Relaxed structures from a DFT study of an O vacancy near the interface of amorphous Al2O3 on bixbyite In2O3(001)

They can include metastable forms and reference structures, such as a clean host or a free molecule. Learned potentials proposed many of the starting structures, and made any amorphous part.

A periodic cell (Al44In48O137, charge +2), relaxed in r2SCAN:
229
Lattice="10.1571 0 0 0 10.1571 0 0 0 26.5713" pbc="T T T"
O 6.475 4 0.154
O 1.969 4.533 0.262
O 3.869 9.471 0.348
In 2.672 7.757 0.892
In 0.069 4.991 0.986
In 0.198 9.816 1.024
In 7.874 2.687 1.087
In 7.572 7.748 1.093
In 5.286 0.578 1.221
In 2.697 2.79 1.22
In 5.306 5.412 1.213
O 9.297 1.224 2.075
O 1.166 6.414 2.13
O 6.298 9.1 2.112
O 4.188 4.043 2.302
O 3.981 6.788 2.311
O 1.7 9.137 2.385
O 8.763 4.134 2.459
O 6.767 6.329 2.495
O 9.046 8.644 2.452
O 3.666 1.327 2.559
O 6.501 1.738 2.626
O 1.409 3.594 2.728
In 7.812 0.107 3.288
In 2.629 5.248 3.27
In 9.937 2.658 3.615
In 0.456 7.749 3.605
In 5.502 7.775 3.6
In 4.926 2.643 3.759
In 2.649 0.095 3.929
In 7.815 5.237 3.993
O 1.274 1.615 4.747
O 6.457 3.706 4.802
O 9.105 6.795 4.796
O 3.993 8.697 4.751
O 6.77 9.201 4.846
O 8.699 1.266 4.855
O 1.736 6.314 4.876
O 3.67 4.087 5.036
O 6.32 6.489 5.187
O 1.227 9.073 5.192
O 4.062 1.323 5.305
O 9.206 4.006 5.284
In 2.527 2.635 6.054
In 5.254 4.992 6.113
In 0.096 0.454 6.178
In 7.739 2.676 6.201
In 0.143 5.569 6.196
In 2.651 7.753 6.177
In 7.749 7.784 6.182
In 5.21 9.938 6.197
O 6.312 1.355 7.199
O 1.423 4.059 7.219
O 9.155 9.103 7.176
O 4.035 6.268 7.264
O 1.7 1.285 7.525
O 8.68 6.305 7.532
O 3.621 9.126 7.533
O 9.092 1.736 7.622
O 6.534 4.111 7.58
O 1.252 6.863 7.609
O 6.39 8.731 7.616
In 7.749 0.137 8.409
In 2.499 5.436 8.543
In 0.492 2.694 8.758
In 4.862 7.798 8.781
In 9.898 7.795 8.786
In 5.703 2.628 8.877
In 2.659 0.16 9.066
In 7.733 5.255 9.105
O 3.992 1.846 9.764
O 9.103 3.669 9.838
O 6.398 6.826 9.855
O 1.325 8.758 9.874
O 8.716 9.212 9.943
O 6.828 1.233 9.991
O 1.691 4.149 9.972
O 3.614 6.448 9.992
O 1.274 1.37 10.323
O 6.393 4.062 10.333
O 9.174 6.434 10.322
O 4.08 9.227 10.302
In 2.68 2.698 11.345
In 7.824 2.716 11.33
In 0.117 4.9 11.334
In 5.255 5.622 11.327
In 7.725 7.801 11.323
In 2.684 7.88 11.35
In 0.126 10.008 11.322
In 5.187 0.539 11.371
O 4.128 4.05 12.146
O 6.281 9.138 12.245
O 1.23 6.458 12.334
O 9.196 1.382 12.38
O 6.417 1.832 12.631
O 6.809 6.366 12.621
O 9.105 8.779 12.649
O 1.347 3.662 12.728
O 8.755 4.136 12.652
O 4.032 6.895 12.689
O 1.682 9.231 12.668
O 3.63 1.317 12.79
In 2.718 5.291 13.39
In 7.674 0.138 13.46
In 0.406 7.748 13.836
In 4.927 2.753 13.879
In 10.003 2.744 13.954
In 5.51 7.749 13.973
In 7.872 5.32 14.189
In 2.561 0.089 14.309
O 3.796 4.245 14.797
O 8.915 6.999 14.882
O 6.983 8.963 14.898
O 4.161 9.064 14.994
O 1.07 1.435 15.089
O 6.718 3.58 15.089
O 8.687 1.141 15.197
O 5.817 1.241 15.181
O 2.14 6.314 15.238
O 9.351 4.185 15.348
O 6.087 6.138 15.262
O 1.113 8.933 15.445
Al 7.257 2.01 15.796
Al 8.012 8.091 15.971
Al 4.788 0.153 16.091
Al 10.146 0.188 16.112
O 3.354 1.19 16.244
Al 6.045 4.742 16.287
Al 3.071 4.939 16.289
O 1.61 3.891 16.423
Al 1.701 7.313 16.688
Al 1.926 2.113 16.75
Al 0.061 4.782 16.752
O 9.145 9.077 16.936
O 4.632 4.088 17.114
O 0.139 6.516 17.211
O 7.486 4.873 17.397
O 7.07 7.602 17.361
O 0.639 1.094 17.541
O 7.308 2.072 17.554
O 2.912 6.155 17.628
O 5.6 9.912 17.571
O 1.469 8.524 18.023
O 9.78 3.942 18.343
Al 8.015 3.466 18.439
Al 7.579 6.315 18.413
Al 9.872 8.132 18.371
O 2.453 2.789 18.481
Al 4.174 3.214 18.571
Al 5.872 8.321 18.566
Al 6.52 0.826 18.718
O 4.158 8.059 18.978
Al 0.754 0.706 19.283
O 5.014 1.823 19.38
Al 1.1 3.577 19.4
Al 3.51 6.303 19.371
O 6.163 6.581 19.371
Al 2.591 8.727 19.362
O 8.889 6.951 19.453
O 6.828 9.415 19.598
O 9.748 9.529 19.621
O 6.925 3.923 19.721
O 4.273 4.587 19.658
O 2.454 0.275 19.776
O 7.722 1.461 20.027
O 0.297 2.181 20.19
O 2.132 7.277 20.252
O 1.875 4.782 20.406
Al 5.939 5.316 20.607
Al 8.238 9.843 20.661
Al 3.937 1.019 20.774
Al 6.489 2.572 20.912
O 4.319 6.297 21.208
Al 8.567 6.79 21.259
Al 3.655 4.244 21.426
O 3.105 2.467 21.531
Al 9.276 2.276 21.587
Al 1.658 6.173 21.617
O 5.545 1.222 21.73
O 7.302 5.691 21.739
O 5.438 3.948 21.785
O 7.897 8.378 21.796
O 3.742 9.498 21.776
O 9.161 0.543 22.026
O 10.053 6.125 22.005
O 7.763 2.96 22.101
Al 3.998 7.731 22.2
O 0.166 3.386 22.544
Al 1.85 2.85 22.846
O 2.566 4.662 22.819
O 2.394 7.352 22.836
O 1.489 0.97 22.954
Al 6.926 4.238 23.074
Al 2.935 0.001 23.2
Al 6.94 8.301 23.329
Al 0.005 0.072 23.393
Al 9.948 4.96 23.398
Al 5.729 1.188 23.472
O 5.218 7.745 23.504
O 0.113 8.565 23.942
O 6.896 10.022 23.976
O 4.11 0.921 24.133
O 6.165 2.729 24.168
O 8.423 4.673 24.165
O 6.107 5.384 24.17
O 7.944 7.38 24.425
Al 1.752 7.699 24.509
O 1.695 3.112 24.636
O 0.843 5.871 24.573
O 2.493 9.346 24.654
O 9.496 1.04 24.79
Al 4.835 6.381 24.882
Al 2.351 4.85 25.104
Al 7.487 5.804 25.231
Al 7.922 0.345 25.361
O 4.138 4.608 25.41
O 3.134 6.82 25.423
Al 9.45 7.765 25.369
Al 0.475 2.23 25.569
Al 5.279 3.266 25.58
Al 3.225 0.466 25.742
O 6.027 6.743 26.288
O 0.867 8.066 26.323
O 8.606 9.137 26.296
O 4.22 2.008 26.447
O 1.591 1.156 26.549
O 6.948 1.159 26.519
O 8.785 6.334 26.524
O 9.601 3.215 26.554

A periodic cell (Al44In48O137, charge +1, net moment 1 μB), relaxed in r2SCAN:
229
Lattice="10.1571 0 0 0 10.1571 0 0 0 26.5713" pbc="T T T"
O 6.479 4.01 0.143
O 1.974 4.524 0.263
O 3.88 9.475 0.346
In 2.683 7.762 0.918
In 0.086 4.976 1.033
In 0.213 9.824 1.037
In 7.883 2.69 1.097
In 7.593 7.753 1.109
In 5.296 0.577 1.228
In 2.709 2.789 1.228
In 5.336 5.423 1.24
O 9.316 1.233 2.08
O 1.193 6.426 2.135
O 6.311 9.1 2.116
O 4.198 4.041 2.278
O 4.002 6.791 2.322
O 1.716 9.152 2.393
O 3.672 1.333 2.549
O 8.762 4.134 2.466
O 6.791 6.337 2.506
O 9.068 8.651 2.454
O 6.512 1.738 2.619
O 1.397 3.617 2.703
In 7.828 0.113 3.301
In 2.65 5.247 3.299
In 9.963 2.665 3.646
In 0.474 7.755 3.624
In 5.518 7.774 3.627
In 4.935 2.655 3.758
In 2.661 0.119 3.953
In 7.82 5.236 4.019
O 1.319 1.658 4.789
O 6.464 3.698 4.799
O 9.114 6.804 4.799
O 4.001 8.704 4.755
O 6.787 9.197 4.845
O 8.727 1.269 4.857
O 1.738 6.332 4.881
O 3.674 4.11 4.994
O 6.327 6.472 5.203
O 1.24 9.09 5.197
O 4.088 1.321 5.283
O 9.217 4.018 5.275
In 2.611 2.648 6.135
In 0.123 0.472 6.199
In 7.759 2.686 6.212
In 5.258 4.963 6.153
In 0.154 5.575 6.212
In 2.662 7.763 6.196
In 7.758 7.785 6.196
In 5.223 9.945 6.203
O 6.324 1.36 7.18
O 1.385 4.056 7.218
O 4.058 6.316 7.245
O 9.166 9.114 7.18
O 8.703 6.328 7.541
O 3.629 9.153 7.539
O 1.708 1.278 7.555
O 9.106 1.737 7.628
O 6.644 4.121 7.56
O 1.286 6.848 7.633
O 6.398 8.737 7.619
In 7.744 0.161 8.408
In 2.562 5.371 8.515
In 0.493 2.698 8.768
In 5.602 2.672 8.816
In 4.862 7.798 8.775
In 9.91 7.795 8.781
In 2.658 0.154 9.09
In 7.741 5.254 9.1
O 9.102 3.672 9.849
O 3.986 1.789 9.855
O 6.4 6.828 9.85
O 1.316 8.758 9.888
O 8.706 9.221 9.942
O 6.788 1.276 9.953
O 1.693 4.141 9.984
O 3.616 6.431 9.99
O 1.251 1.367 10.341
O 6.37 4.067 10.313
O 9.172 6.44 10.33
O 4.076 9.194 10.313
In 5.179 0.547 11.347
In 7.792 2.717 11.3
In 0.113 4.894 11.325
In 5.244 5.614 11.309
In 7.714 7.803 11.306
In 2.675 7.86 11.34
In 0.111 10.007 11.319
In 2.666 2.689 11.359
O 4.124 4.043 12.161
O 6.27 9.143 12.24
O 1.221 6.447 12.342
O 9.172 1.381 12.379
O 6.409 1.828 12.634
O 8.739 4.129 12.646
O 6.796 6.371 12.617
O 9.089 8.778 12.65
O 1.338 3.658 12.744
O 4.022 6.886 12.693
O 1.671 9.217 12.671
O 3.619 1.31 12.822
In 7.66 0.14 13.45
In 2.716 5.282 13.389
In 0.392 7.748 13.822
In 4.917 2.746 13.875
In 9.984 2.736 13.94
In 5.505 7.749 13.957
In 7.862 5.318 14.172
In 2.559 0.077 14.302
O 3.793 4.241 14.806
O 8.907 6.994 14.881
O 6.974 8.963 14.897
O 4.153 9.048 15.005
O 1.061 1.424 15.087
O 6.712 3.575 15.093
O 8.679 1.135 15.202
O 5.805 1.237 15.196
O 2.134 6.302 15.243
O 9.339 4.179 15.343
O 6.087 6.142 15.261
O 1.105 8.918 15.45
Al 7.249 2.006 15.795
Al 8.002 8.086 15.966
Al 4.781 0.139 16.096
Al 10.138 0.183 16.106
O 3.347 1.175 16.256
Al 6.037 4.743 16.279
Al 3.058 4.934 16.288
O 1.598 3.88 16.421
Al 1.919 2.102 16.737
Al 0.054 4.782 16.736
Al 1.685 7.313 16.675
O 9.138 9.073 16.936
O 4.629 4.09 17.116
O 0.121 6.516 17.204
O 7.475 4.874 17.399
O 7.066 7.599 17.365
O 0.635 1.087 17.539
O 7.304 2.063 17.558
O 2.87 6.133 17.637
O 5.584 9.897 17.585
O 1.471 8.515 18.025
O 9.773 3.941 18.331
Al 8.01 3.467 18.427
Al 7.594 6.317 18.411
Al 9.873 8.134 18.369
O 2.456 2.782 18.473
Al 4.176 3.204 18.564
Al 5.862 8.299 18.581
Al 6.519 0.813 18.718
O 4.15 8.01 18.985
Al 0.762 0.705 19.278
O 5.018 1.816 19.38
Al 1.102 3.585 19.371
Al 3.409 6.246 19.39
O 6.204 6.59 19.4
Al 2.6 8.719 19.36
O 8.905 6.95 19.455
O 6.825 9.406 19.603
O 9.75 9.533 19.617
O 6.935 3.912 19.724
O 4.291 4.572 19.656
O 2.464 0.272 19.77
O 7.726 1.45 20.034
O 0.308 2.189 20.178
O 1.892 4.843 20.311
O 2.113 7.308 20.286
Al 5.948 5.312 20.601
Al 8.243 9.835 20.661
Al 3.941 1.016 20.772
Al 6.495 2.566 20.914
O 4.3 6.271 21.215
Al 8.574 6.783 21.258
Al 3.683 4.247 21.421
O 3.109 2.476 21.518
Al 9.274 2.269 21.57
Al 1.667 6.167 21.635
O 5.546 1.221 21.732
O 7.312 5.68 21.742
O 5.45 3.944 21.789
O 7.906 8.371 21.798
O 3.749 9.496 21.774
O 9.174 0.538 22.021
O 10.059 6.117 22.006
O 7.767 2.95 22.105
Al 4 7.723 22.196
O 0.163 3.386 22.52
O 2.526 4.675 22.744
Al 1.845 2.854 22.825
O 1.501 0.972 22.946
O 2.406 7.353 22.855
Al 6.94 4.236 23.078
Al 2.944 10.155 23.201
Al 6.95 8.295 23.334
Al 0.015 0.075 23.394
Al 9.96 4.954 23.401
Al 5.74 1.187 23.474
O 5.227 7.739 23.495
O 0.12 8.569 23.947
O 6.908 10.02 23.976
O 4.119 0.922 24.127
O 6.175 2.728 24.167
O 8.437 4.668 24.169
O 6.125 5.385 24.172
O 7.955 7.376 24.431
Al 1.763 7.706 24.527
O 1.684 3.134 24.612
O 0.855 5.873 24.57
O 2.501 9.353 24.657
O 9.505 1.049 24.783
Al 4.841 6.37 24.884
Al 2.343 4.86 25.127
Al 7.499 5.799 25.245
O 4.127 4.598 25.344
Al 7.935 0.349 25.364
O 3.144 6.82 25.44
Al 9.46 7.767 25.378
Al 0.482 2.243 25.568
Al 5.28 3.272 25.573
Al 3.236 0.473 25.745
O 6.032 6.737 26.289
O 0.881 8.07 26.323
O 8.618 9.143 26.298
O 4.229 2.013 26.438
O 1.602 1.167 26.536
O 6.958 1.165 26.516
O 8.799 6.335 26.533
O 9.605 3.222 26.553

A periodic cell (Al44In48O137, charge +2), relaxed in r2SCAN:
229
Lattice="10.1571 0 0 0 10.1571 0 0 0 26.5713" pbc="T T T"
O 1.579 1.079 0.002
O 6.538 3.979 0.164
O 1.972 4.531 0.229
O 3.866 9.418 0.337
In 2.655 7.709 0.876
In 0.076 4.964 0.958
In 0.197 9.776 1.04
In 7.88 2.654 1.118
In 7.57 7.707 1.1
In 5.272 0.535 1.23
In 2.705 2.784 1.192
In 5.269 5.368 1.156
O 9.297 1.191 2.09
O 1.157 6.384 2.126
O 6.298 9.069 2.114
O 4.189 4.011 2.304
O 3.97 6.754 2.288
O 1.701 9.095 2.389
O 8.78 4.116 2.467
O 6.743 6.286 2.48
O 9.043 8.608 2.455
O 3.661 1.3 2.552
O 6.497 1.702 2.635
O 1.417 3.563 2.711
In 7.811 0.077 3.296
In 2.627 5.221 3.261
In 9.946 2.641 3.616
In 0.458 7.717 3.608
In 5.491 7.736 3.586
In 4.923 2.619 3.756
In 2.646 0.072 3.923
In 7.809 5.216 3.982
O 1.277 1.596 4.749
O 3.994 8.671 4.745
O 6.455 3.684 4.801
O 9.102 6.772 4.797
O 6.767 9.176 4.846
O 8.701 1.245 4.859
O 1.739 6.29 4.874
O 3.669 4.068 5.038
O 6.319 6.469 5.183
O 1.227 9.053 5.194
O 4.06 1.301 5.303
O 9.208 3.987 5.287
In 2.529 2.618 6.055
In 5.254 4.973 6.109
In 0.098 0.438 6.178
In 7.741 2.66 6.197
In 0.143 5.551 6.196
In 2.653 7.736 6.173
In 7.748 7.766 6.179
In 5.212 9.92 6.19
O 6.31 1.342 7.199
O 1.428 4.046 7.224
O 9.153 9.09 7.176
O 4.04 6.254 7.265
O 1.7 1.273 7.527
O 8.683 6.296 7.535
O 3.622 9.114 7.53
O 9.094 1.725 7.627
O 6.538 4.103 7.581
O 1.254 6.85 7.609
O 6.392 8.719 7.616
In 7.749 0.128 8.406
In 2.504 5.429 8.544
In 0.492 2.688 8.758
In 4.863 7.79 8.778
In 9.902 7.79 8.784
In 5.71 2.624 8.876
In 2.664 0.156 9.064
In 7.733 5.253 9.106
O 3.998 1.848 9.769
O 9.11 3.672 9.843
O 6.401 6.827 9.861
O 1.328 8.757 9.872
O 8.72 9.21 9.944
O 6.836 1.233 9.99
O 1.693 4.149 9.977
O 3.616 6.446 9.996
O 1.28 1.371 10.323
O 6.395 4.064 10.337
O 9.176 6.434 10.325
O 4.084 9.228 10.3
In 2.681 2.705 11.345
In 7.834 2.722 11.328
In 0.124 4.907 11.337
In 5.262 5.63 11.332
In 7.73 7.804 11.325
In 2.688 7.885 11.348
In 0.129 10.011 11.318
In 5.19 0.546 11.367
O 4.13 4.061 12.153
O 6.285 9.146 12.243
O 1.235 6.466 12.336
O 9.207 1.391 12.38
O 6.422 1.842 12.622
O 6.815 6.374 12.631
O 1.358 3.674 12.74
O 8.764 4.145 12.666
O 4.037 6.906 12.694
O 9.11 8.783 12.652
O 1.689 9.243 12.664
O 3.633 1.335 12.795
In 7.683 0.153 13.448
In 2.722 5.304 13.399
In 0.417 7.759 13.84
In 4.938 2.784 13.86
In 10.005 2.765 13.963
In 5.508 7.768 13.976
In 7.887 5.337 14.203
In 2.55 0.12 14.304
O 3.843 4.298 14.811
O 8.931 7.013 14.902
O 6.984 8.984 14.885
O 4.159 9.104 14.995
O 1.077 1.472 15.108
O 6.732 3.605 15.08
O 8.691 1.161 15.192
O 5.817 1.285 15.165
O 2.127 6.341 15.234
O 6.098 6.165 15.275
O 9.374 4.205 15.378
O 1.111 8.972 15.433
Al 7.265 2.035 15.791
Al 8.011 8.115 15.957
Al 4.78 0.212 16.071
Al 10.149 0.216 16.117
O 3.35 1.232 16.279
Al 6.035 4.749 16.278
Al 3.105 4.98 16.3
O 1.643 3.936 16.453
Al 1.736 7.35 16.688
Al 1.921 2.152 16.782
Al 0.086 4.809 16.784
O 9.138 9.098 16.928
O 4.64 4.101 17.148
O 0.187 6.542 17.249
O 7.054 7.637 17.347
O 7.491 4.892 17.384
O 7.334 2.112 17.549
O 5.65 9.991 17.518
O 0.621 1.131 17.556
O 3.041 6.253 17.592
O 1.454 8.587 17.986
Al 9.857 8.145 18.349
Al 8.033 3.502 18.444
O 9.803 3.988 18.393
Al 7.484 6.326 18.398
O 2.429 2.832 18.53
Al 5.878 8.432 18.48
Al 4.157 3.239 18.608
Al 6.533 0.877 18.708
O 4.192 8.223 18.942
O 5.963 6.514 19.237
Al 0.736 0.727 19.297
Al 3.794 6.423 19.306
Al 2.589 8.774 19.302
O 5.007 1.833 19.379
O 8.791 6.977 19.43
Al 1.106 3.6 19.497
O 6.837 9.436 19.565
O 9.743 9.528 19.629
O 6.908 3.939 19.708
O 4.209 4.596 19.713
O 2.434 0.296 19.782
O 7.709 1.474 20.018
O 2.19 7.264 20.108
O 0.28 2.191 20.224
Al 5.905 5.297 20.607
O 1.83 4.729 20.657
Al 8.224 9.878 20.657
Al 3.94 1.02 20.776
Al 6.505 2.578 20.916
O 4.382 6.358 21.198
Al 8.505 6.835 21.239
Al 1.55 6.329 21.443
O 3.098 2.438 21.54
Al 3.631 4.23 21.512
O 5.559 1.219 21.731
Al 9.328 2.297 21.66
O 7.258 5.731 21.699
O 5.447 3.937 21.786
O 7.856 8.416 21.79
O 3.738 9.489 21.773
O 9.151 0.556 22.04
O 10.001 6.177 21.956
O 7.795 2.996 22.087
Al 4.004 7.731 22.216
O 0.234 3.398 22.606
O 2.361 7.299 22.75
Al 1.918 2.806 22.945
O 1.476 0.941 22.962
Al 6.908 4.234 23.074
O 2.838 4.459 23.113
Al 2.928 10.144 23.192
Al 6.921 8.314 23.338
Al 10.15 0.048 23.399
Al 9.949 4.986 23.368
Al 5.712 1.183 23.477
O 5.206 7.757 23.53
O 0.111 8.535 23.925
O 6.88 10.023 23.989
O 4.09 0.91 24.13
O 8.416 4.696 24.125
O 6.161 2.724 24.167
O 6.09 5.38 24.16
O 7.939 7.383 24.411
O 0.878 5.836 24.513
Al 1.745 7.632 24.466
O 2.508 9.282 24.62
O 1.718 2.999 24.726
O 9.482 1.004 24.797
Al 4.853 6.388 24.898
Al 2.429 4.775 25.042
Al 7.486 5.802 25.22
Al 7.907 0.327 25.378
O 3.141 6.774 25.356
Al 9.443 7.761 25.367
Al 0.462 2.167 25.608
Al 5.327 3.22 25.629
O 4.221 4.61 25.616
Al 3.212 0.414 25.739
O 6.054 6.744 26.282
O 0.868 8.029 26.303
O 8.601 9.119 26.306
O 6.928 1.15 26.523
O 4.226 1.961 26.451
O 8.795 6.317 26.501
O 9.594 3.173 26.568

A periodic cell (Al44In48O137, charge +2), relaxed in HSE06:
229
Lattice="10.1571 0 0 0 10.1571 0 0 0 26.5713" pbc="T T T"
O 1.566 1.088 0.012
O 9.575 3.17 0.005
O 6.477 3.932 0.225
O 1.952 4.497 0.222
O 3.855 9.437 0.352
In 2.661 7.724 0.879
In 0.071 4.957 0.959
In 7.87 2.644 1.128
In 7.575 7.711 1.109
In 0.195 9.783 1.057
In 5.269 0.538 1.236
In 2.704 2.783 1.211
In 5.282 5.371 1.185
O 9.289 1.19 2.104
O 1.148 6.375 2.13
O 6.297 9.064 2.119
O 4.175 4.024 2.324
O 3.969 6.756 2.286
O 1.694 9.095 2.399
O 8.777 4.109 2.473
O 6.749 6.295 2.493
O 9.041 8.614 2.467
O 3.66 1.304 2.566
O 6.486 1.688 2.649
O 1.418 3.56 2.725
In 7.805 0.077 3.305
In 2.615 5.224 3.262
In 9.945 2.638 3.62
In 0.455 7.713 3.609
In 5.493 7.74 3.593
In 4.919 2.622 3.765
In 2.647 0.07 3.929
In 7.812 5.213 3.988
O 3.995 8.671 4.748
O 1.275 1.592 4.756
O 6.458 3.684 4.806
O 9.102 6.767 4.802
O 8.706 1.244 4.862
O 1.739 6.291 4.875
O 6.766 9.172 4.852
O 3.678 4.056 5.064
O 6.32 6.466 5.186
O 1.229 9.053 5.194
O 4.06 1.297 5.307
O 9.206 3.989 5.291
In 2.525 2.613 6.055
In 5.258 4.975 6.115
In 0.099 0.437 6.181
In 7.744 2.656 6.196
In 0.141 5.551 6.197
In 2.652 7.738 6.173
In 7.747 7.765 6.183
In 5.213 9.921 6.194
O 6.321 1.341 7.201
O 1.43 4.047 7.227
O 9.15 9.092 7.173
O 4.035 6.25 7.267
O 1.702 1.277 7.53
O 8.684 6.299 7.539
O 3.624 9.111 7.531
O 9.1 1.726 7.624
O 6.529 4.099 7.585
O 1.25 6.85 7.604
O 6.39 8.723 7.615
In 7.753 0.131 8.403
In 2.499 5.441 8.541
In 0.495 2.695 8.757
In 4.862 7.795 8.779
In 9.904 7.796 8.781
In 5.727 2.623 8.882
In 2.669 0.163 9.064
In 7.739 5.257 9.11
O 4.011 1.857 9.767
O 9.116 3.678 9.844
O 6.399 6.827 9.858
O 1.33 8.766 9.868
O 8.726 9.212 9.932
O 6.846 1.239 9.988
O 1.694 4.161 9.971
O 3.614 6.46 9.989
O 1.29 1.381 10.317
O 6.407 4.07 10.335
O 9.181 6.439 10.321
O 4.084 9.238 10.297
In 2.691 2.719 11.338
In 7.839 2.731 11.331
In 0.132 4.917 11.337
In 5.266 5.636 11.328
In 7.73 7.81 11.316
In 2.691 7.892 11.346
In 0.134 10.022 11.306
In 5.195 0.55 11.364
O 4.132 4.075 12.15
O 6.297 9.158 12.23
O 9.209 1.398 12.375
O 1.24 6.473 12.355
O 6.426 1.844 12.616
O 6.817 6.381 12.621
O 9.111 8.797 12.629
O 1.692 9.254 12.646
O 1.365 3.685 12.73
O 8.774 4.153 12.659
O 4.041 6.91 12.688
O 3.639 1.346 12.784
In 7.689 0.157 13.44
In 2.733 5.311 13.407
In 0.402 7.785 13.822
In 4.94 2.778 13.855
In 10.016 2.771 13.951
In 5.516 7.769 13.967
In 7.89 5.337 14.195
In 2.55 0.119 14.296
O 3.848 4.286 14.807
O 8.933 7.012 14.879
O 6.995 8.977 14.867
O 4.173 9.12 14.963
O 1.075 1.476 15.095
O 6.736 3.605 15.077
O 8.687 1.157 15.185
O 5.818 1.294 15.168
O 6.112 6.161 15.264
O 2.163 6.322 15.259
O 9.375 4.197 15.364
O 1.099 8.987 15.396
Al 7.269 2.036 15.791
Al 8.012 8.105 15.946
Al 4.782 0.213 16.061
Al 10.152 0.21 16.101
O 3.345 1.22 16.256
Al 6.036 4.747 16.27
Al 3.108 4.96 16.303
O 1.642 3.921 16.449
Al 1.739 7.29 16.718
Al 1.922 2.139 16.77
Al 0.081 4.786 16.776
O 9.144 9.086 16.912
O 4.644 4.097 17.146
O 0.176 6.517 17.239
O 7.056 7.637 17.343
O 7.484 4.891 17.388
O 0.633 1.112 17.544
O 5.64 9.991 17.518
O 7.333 2.108 17.55
O 3.029 6.216 17.618
O 1.454 8.555 17.98
Al 9.851 8.145 18.337
Al 8.025 3.502 18.442
O 9.797 3.973 18.385
Al 7.485 6.327 18.396
O 2.432 2.824 18.523
Al 5.878 8.43 18.477
Al 4.157 3.239 18.609
Al 6.527 0.878 18.71
O 4.19 8.206 18.93
O 5.974 6.516 19.245
Al 0.74 0.721 19.287
Al 3.787 6.414 19.322
Al 2.589 8.76 19.296
O 5.003 1.831 19.383
O 8.794 6.979 19.425
Al 1.106 3.591 19.486
O 6.837 9.439 19.558
O 9.741 9.528 19.613
O 6.909 3.932 19.713
O 4.216 4.592 19.717
O 2.434 0.281 19.776
O 7.704 1.47 20.028
O 2.2 7.264 20.123
O 0.276 2.183 20.211
O 1.831 4.727 20.636
Al 5.908 5.295 20.609
Al 8.227 9.874 20.65
Al 3.934 1.017 20.78
Al 6.498 2.578 20.922
O 4.379 6.355 21.198
Al 8.51 6.833 21.235
O 3.091 2.434 21.535
Al 3.628 4.222 21.506
Al 1.566 6.317 21.453
Al 9.314 2.289 21.645
O 5.547 1.226 21.738
O 7.265 5.727 21.695
O 5.446 3.941 21.792
O 7.855 8.414 21.785
O 3.736 9.492 21.782
O 9.158 0.549 22.033
O 10.011 6.179 21.951
O 7.785 2.986 22.097
Al 4.003 7.731 22.219
O 0.219 3.398 22.583
O 2.368 7.298 22.759
Al 1.898 2.806 22.928
O 1.476 0.941 22.962
Al 6.912 4.235 23.08
O 2.809 4.457 23.09
Al 2.93 10.15 23.2
Al 6.917 8.326 23.333
Al 10.152 0.053 23.402
Al 9.959 4.987 23.36
Al 5.707 1.195 23.483
O 5.211 7.751 23.525
O 0.121 8.543 23.937
O 6.875 10.033 23.99
O 4.088 0.917 24.14
O 8.424 4.72 24.119
O 6.155 2.73 24.183
O 6.103 5.386 24.169
O 7.943 7.419 24.416
O 0.889 5.834 24.511
Al 1.754 7.636 24.475
O 2.509 9.291 24.627
O 1.689 3.002 24.707
O 9.477 1.006 24.799
Al 4.848 6.37 24.911
Al 2.41 4.758 25.037
Al 7.499 5.845 25.197
Al 7.904 0.327 25.382
O 3.147 6.793 25.383
Al 9.452 7.784 25.379
Al 0.452 2.173 25.615
Al 5.304 3.221 25.637
O 4.202 4.611 25.581
Al 3.203 0.425 25.748
O 6.061 6.724 26.292
O 0.872 8.041 26.317
O 8.606 9.129 26.322
O 6.928 1.134 26.538
O 4.208 1.963 26.461
O 8.797 6.331 26.499
